Relaxed structures: Im-3m Li(110) on P63/m Nb3S4(10-10)

12 cells of Li(110) on 3 of Nb3S4(10-10), with [2-2-1] along [0001]; the film is strained by −2.4% and −2.6% in the plane and +1.7% along its normal. The learned potential PET-MAD placed the film on the substrate, for up to three pairs of terminations. DFT then relaxed up to 6 Å on each side of the interface, with the rest of the substrate held and the rest of the film rigid, and the same atoms of each slab alone.

The interface (Li60Nb36S48), relaxed in r2SCAN+rVV10:
144
Lattice="-10.1544 0 0 -3.3848 -9.5864 0 0 0 40.32" pbc="T T F"
Nb -9.305 -4.181 6.975
Nb -5.92 -4.181 6.975
Nb -2.536 -4.181 6.975
S -9.304 -6.513 7.194
S -5.919 -6.513 7.194
S -2.534 -6.513 7.194
S -11 -2.953 8.251
S -7.615 -2.953 8.251
S -4.231 -2.953 8.251
Nb -10.994 -5.448 8.67
Nb -7.609 -5.448 8.67
Nb -4.225 -5.448 8.67
S -10.999 -7.628 10.132
S -7.614 -7.628 10.132
S -4.229 -7.628 10.132
S -9.308 -4.776 10.533
S -5.923 -4.776 10.533
S -2.538 -4.776 10.533
S -9.307 -1.068 10.644
S -5.923 -1.068 10.644
S -2.538 -1.068 10.644
Nb -10.999 -2.836 10.873
Nb -7.615 -2.836 10.873
Nb -4.23 -2.836 10.873
Nb -12.69 -8.31 11.784
Nb -9.305 -8.31 11.784
Nb -5.921 -8.31 11.784
Nb -11 -6.042 12.042
Nb -7.615 -6.042 12.042
Nb -4.231 -6.042 12.042
Nb -9.308 -1.927 12.974
Nb -5.923 -1.927 12.974
Nb -2.539 -1.927 12.974
S -11 -3.691 13.206
S -7.616 -3.691 13.206
S -4.231 -3.691 13.206
S -7.616 0 13.301
S -4.231 0 13.301
S -0.846 0 13.301
S -9.308 -6.722 13.683
S -5.923 -6.722 13.683
S -2.539 -6.722 13.683
Nb -12.693 -8.906 15.133
Nb -9.308 -8.906 15.133
Nb -5.923 -8.906 15.133
S -9.308 -1.763 15.591
S -5.923 -1.763 15.591
S -2.539 -1.763 15.591
S -11.001 -7.823 16.546
S -7.616 -7.823 16.546
S -4.231 -7.823 16.546
Nb -7.616 -0.68 17.004
Nb -4.231 -0.68 17.004
Nb -0.846 -0.68 17.004
S -11.001 -2.821 18.524
S -7.618 -2.82 18.527
S -4.235 -2.821 18.524
S -12.694 -9.56 18.843
S -9.311 -9.56 18.843
S -5.925 -9.561 18.843
S -9.311 -5.788 18.823
S -5.925 -5.789 18.825
S -2.542 -5.788 18.825
Nb -11.005 -7.581 19.096
Nb -7.618 -7.58 19.093
Nb -4.233 -7.581 19.096
Nb -9.309 -3.488 20.168
Nb -5.926 -3.489 20.168
Nb -2.541 -3.49 20.163
Nb -7.618 -1.208 20.372
Nb -4.237 -1.209 20.369
Nb -0.846 -1.207 20.369
Nb -9.312 -6.585 21.107
Nb -5.925 -6.585 21.108
Nb -2.545 -6.58 21.112
S -11.01 -8.329 21.54
S -7.619 -8.332 21.529
S -4.231 -8.331 21.537
S -11 -4.805 21.761
S -7.616 -4.809 21.767
S -4.239 -4.804 21.77
S -9.311 -1.868 22.094
S -5.927 -1.879 22.096
S -2.539 -1.879 22.084
Li -9.308 -9.068 23.043
Li -5.925 -9.082 23.034
Li -12.705 -9.014 23.134
Li -9.309 -4.161 23.317
Li -2.533 -4.152 23.304
Li -5.942 -4.145 23.351
Li -10.992 -6.578 23.583
Li -7.62 -6.621 23.581
Li -4.246 -6.539 23.604
Li -4.218 -1.754 23.774
Li -0.859 -1.765 23.78
Li -7.626 -1.742 23.788
Li -7.66 -8.866 25.942
Li -4.778 -8.461 25.895
Li -10.573 -9.211 25.989
Li -12.486 -6.996 26.07
Li -9.331 -6.429 26.1
Li -6.269 -5.909 26.131
Li -3.851 -4.475 26.096
Li -11.058 -4.073 26.136
Li -8.114 -3.595 26.191
Li -9.629 -1.069 26.235
Li -5.671 -2.175 26.252
Li -2.569 -1.669 26.256
Li -12.692 -8.867 28.678
Li -9.871 -8.069 28.678
Li -7.051 -7.27 28.678
Li -4.23 -6.471 28.678
Li -11.564 -5.672 28.678
Li -8.743 -4.873 28.678
Li -5.922 -4.074 28.678
Li -3.102 -3.275 28.678
Li -10.435 -2.477 28.678
Li -7.615 -1.678 28.678
Li -4.794 -0.879 28.678
Li -1.974 -0.08 28.678
Li -7.616 -8.86 31.119
Li -4.795 -8.061 31.119
Li -12.129 -7.262 31.119
Li -9.308 -6.463 31.119
Li -6.487 -5.664 31.119
Li -3.667 -4.866 31.119
Li -11 -4.067 31.119
Li -8.18 -3.268 31.119
Li -5.359 -2.469 31.119
Li -2.538 -1.67 31.119
Li -9.872 -0.871 31.119
Li -7.052 -0.072 31.119
Li -12.709 -8.848 33.505
Li -9.889 -8.049 33.505
Li -7.068 -7.25 33.505
Li -4.247 -6.451 33.505
Li -11.581 -5.652 33.505
Li -8.76 -4.853 33.505
Li -5.94 -4.054 33.505
Li -3.119 -3.256 33.505
Li -10.453 -2.457 33.505
Li -7.632 -1.658 33.505
Li -4.811 -0.859 33.505
Li -1.991 -0.06 33.505

The strained slab of Im-3m Li(110) alone (Li60), relaxed in r2SCAN+rVV10:
60
Lattice="-10.1544 0 0 -3.3848 -9.5864 0 0 0 23.04" pbc="T T F"
Li -12.689 -8.862 6.696
Li -9.868 -8.063 6.696
Li -7.048 -7.264 6.696
Li -4.227 -6.465 6.696
Li -11.561 -5.666 6.696
Li -8.74 -4.867 6.696
Li -5.92 -4.069 6.696
Li -3.099 -3.27 6.696
Li -10.433 -2.471 6.696
Li -7.612 -1.672 6.696
Li -4.791 -0.873 6.696
Li -1.971 -0.074 6.696
Li -7.596 -8.874 9.081
Li -4.776 -8.075 9.081
Li -12.11 -7.276 9.081
Li -9.289 -6.477 9.081
Li -6.468 -5.678 9.081
Li -3.648 -4.879 9.081
Li -10.981 -4.08 9.081
Li -8.161 -3.281 9.081
Li -5.34 -2.483 9.081
Li -2.519 -1.684 9.081
Li -9.853 -0.885 9.081
Li -7.032 -0.086 9.081
Li -12.671 -8.883 11.517
Li -9.85 -8.084 11.517
Li -7.03 -7.285 11.517
Li -4.209 -6.486 11.517
Li -11.543 -5.687 11.517
Li -8.722 -4.888 11.517
Li -5.901 -4.09 11.517
Li -3.081 -3.291 11.517
Li -10.414 -2.492 11.517
Li -7.594 -1.693 11.517
Li -4.773 -0.894 11.517
Li -1.952 -0.095 11.517
Li -7.595 -8.875 13.958
Li -4.774 -8.076 13.958
Li -12.108 -7.277 13.958
Li -9.287 -6.479 13.958
Li -6.467 -5.68 13.958
Li -3.646 -4.881 13.958
Li -10.979 -4.082 13.958
Li -8.159 -3.283 13.958
Li -5.338 -2.484 13.958
Li -2.518 -1.685 13.958
Li -9.851 -0.886 13.958
Li -7.031 -0.088 13.958
Li -12.688 -8.863 16.344
Li -9.867 -8.064 16.344
Li -7.047 -7.265 16.344
Li -4.226 -6.466 16.344
Li -11.56 -5.668 16.344
Li -8.739 -4.869 16.344
Li -5.919 -4.07 16.344
Li -3.098 -3.271 16.344
Li -10.432 -2.472 16.344
Li -7.611 -1.673 16.344
Li -4.79 -0.874 16.344
Li -1.97 -0.075 16.344
